Relaxed structures: GaSb/In0.0625Al0.4375Ga0.5As0.5Sb0.5 on GaSb(001)

Each layer is strained to the substrate's lattice, and an alloy is one quasirandom cell.

Bulk In0.0625Al0.4375Ga0.5As0.5Sb0.5, strained in its (001) plane (7 Al, 8 As, 8 Ga, 1 In and 8 Sb atoms), relaxed in r2SCAN+rVV10:
32
Lattice="8.6394 0 0 0 8.6394 0 0 0 11.4705" pbc="T T T"
Al 0.008 4.189 0.593
In 0.102 0.107 0.714
Al 4.322 4.317 0.723
Ga 4.205 0.004 0.823
Sb 2.122 4.292 2.213
Sb 6.526 4.281 2.213
As 2.212 0.036 2.295
Sb 6.422 0.02 2.279
Al 2.058 6.589 3.622
Al 2.167 2.061 3.724
Ga 6.595 6.464 3.716
Al 6.476 2.161 3.835
As 0.036 2.129 5.08
As 4.286 2.138 5.091
As 0.04 6.512 5.085
Sb 4.307 6.488 5.087
Al 0.112 4.315 6.359
Ga 0.011 0.008 6.46
Ga 4.316 0.1 6.533
Ga 4.205 4.209 6.457
As 2.135 0.025 7.829
As 6.507 0.046 7.823
As 2.135 4.291 7.812
Sb 6.483 4.303 7.812
Ga 2.165 6.479 9.1
Al 2.068 2.161 9.175
Ga 6.458 6.601 9.182
Ga 6.567 2.071 9.28
As 0.034 2.207 10.596
Sb 0.018 6.431 10.62
Sb 4.296 2.118 10.699
Sb 4.284 6.523 10.697

A superlattice of the two layers (12 Al, 12 As, 34 Ga, 2 In and 36 Sb atoms), relaxed in r2SCAN:
96
Lattice="8.6394 0 0 0 8.6394 0 0 0 35.5414" pbc="T T T"
Ga 0.029 4.307 0.726
Ga 0.004 0.003 0.754
Ga 4.328 0.075 0.814
Ga 4.307 4.227 0.816
Sb 2.151 0.008 2.305
Sb 6.499 0.013 2.305
Sb 2.146 4.298 2.315
Sb 6.507 4.298 2.275
Ga 2.138 2.15 3.844
Ga 6.51 2.164 3.832
Ga 2.162 6.477 3.812
Ga 6.489 6.469 3.797
Sb 4.326 2.161 5.335
Sb 0.002 6.476 5.338
Sb 4.328 6.475 5.332
Sb 0.001 2.159 5.38
Ga 0.002 4.327 6.879
Ga 4.322 4.319 6.865
Ga 0 8.629 6.875
Ga 4.323 8.638 6.861
Sb 2.163 4.323 8.397
Sb 6.48 4.322 8.397
Sb 2.161 8.636 8.394
Sb 6.481 8.636 8.393
Ga 2.156 2.16 9.922
Ga 6.484 2.158 9.917
Ga 2.157 6.48 9.925
Ga 6.483 6.482 9.92
Sb 4.323 2.156 11.437
Sb 4.323 6.485 11.433
Sb 8.636 2.164 11.457
Sb 8.636 6.477 11.458
Ga 4.328 4.325 12.943
Ga -0.001 0.001 12.982
Ga 8.628 4.32 12.998
Ga 4.317 8.637 12.963
Sb 2.187 4.326 14.472
Sb 6.446 4.328 14.517
Sb 2.167 8.637 14.497
Sb 6.468 8.638 14.497
Ga 6.433 2.149 16.027
Ga 2.194 2.174 15.996
Ga 2.177 6.47 16.013
Ga 6.45 6.499 16.049
Sb 0.008 2.227 17.454
Sb 0.01 6.423 17.51
Sb 4.296 2.139 17.607
Sb 4.294 6.508 17.604
In 0.082 0.034 19.143
Al 0.004 4.296 19.072
Al 4.311 4.327 19.124
Ga 4.219 0 19.195
Sb 2.137 4.309 20.645
Sb 6.499 4.3 20.641
As 2.223 0.026 20.682
Sb 6.405 0.014 20.698
Al 2.074 6.601 22.045
Al 2.166 2.055 22.119
Ga 6.57 6.47 22.148
Al 6.473 2.163 22.239
As 0.036 2.129 23.476
As 4.282 2.135 23.494
As 0.037 6.515 23.485
Sb 4.299 6.495 23.526
Al 0.111 4.315 24.758
Ga 0.01 0.009 24.86
Ga 4.2 4.204 24.866
Ga 4.312 0.107 24.951
As 2.13 0.029 26.234
As 6.509 0.048 26.226
As 2.129 4.289 26.215
Sb 6.484 4.302 26.215
Ga 2.164 6.48 27.501
Al 2.065 2.161 27.576
Ga 6.461 6.605 27.585
Ga 6.569 2.07 27.68
As 0.036 2.201 28.995
Sb 0.021 6.432 29.023
Sb 4.292 2.114 29.095
Sb 4.283 6.525 29.096
Al 0.009 4.183 30.45
In 0.116 0.107 30.591
Al 4.321 4.314 30.582
Ga 4.199 0.003 30.698
Sb 6.425 0.022 32.134
Sb 2.121 4.285 32.064
Sb 6.528 4.273 32.059
As 2.216 0.035 32.194
Ga 6.607 6.457 33.548
Al 2.057 6.561 33.49
Al 2.177 2.084 33.604
Al 6.474 2.161 33.685
As 0.024 2.135 34.933
As 0.027 6.495 34.938
Sb 4.326 6.465 34.923
As 4.307 2.153 34.965
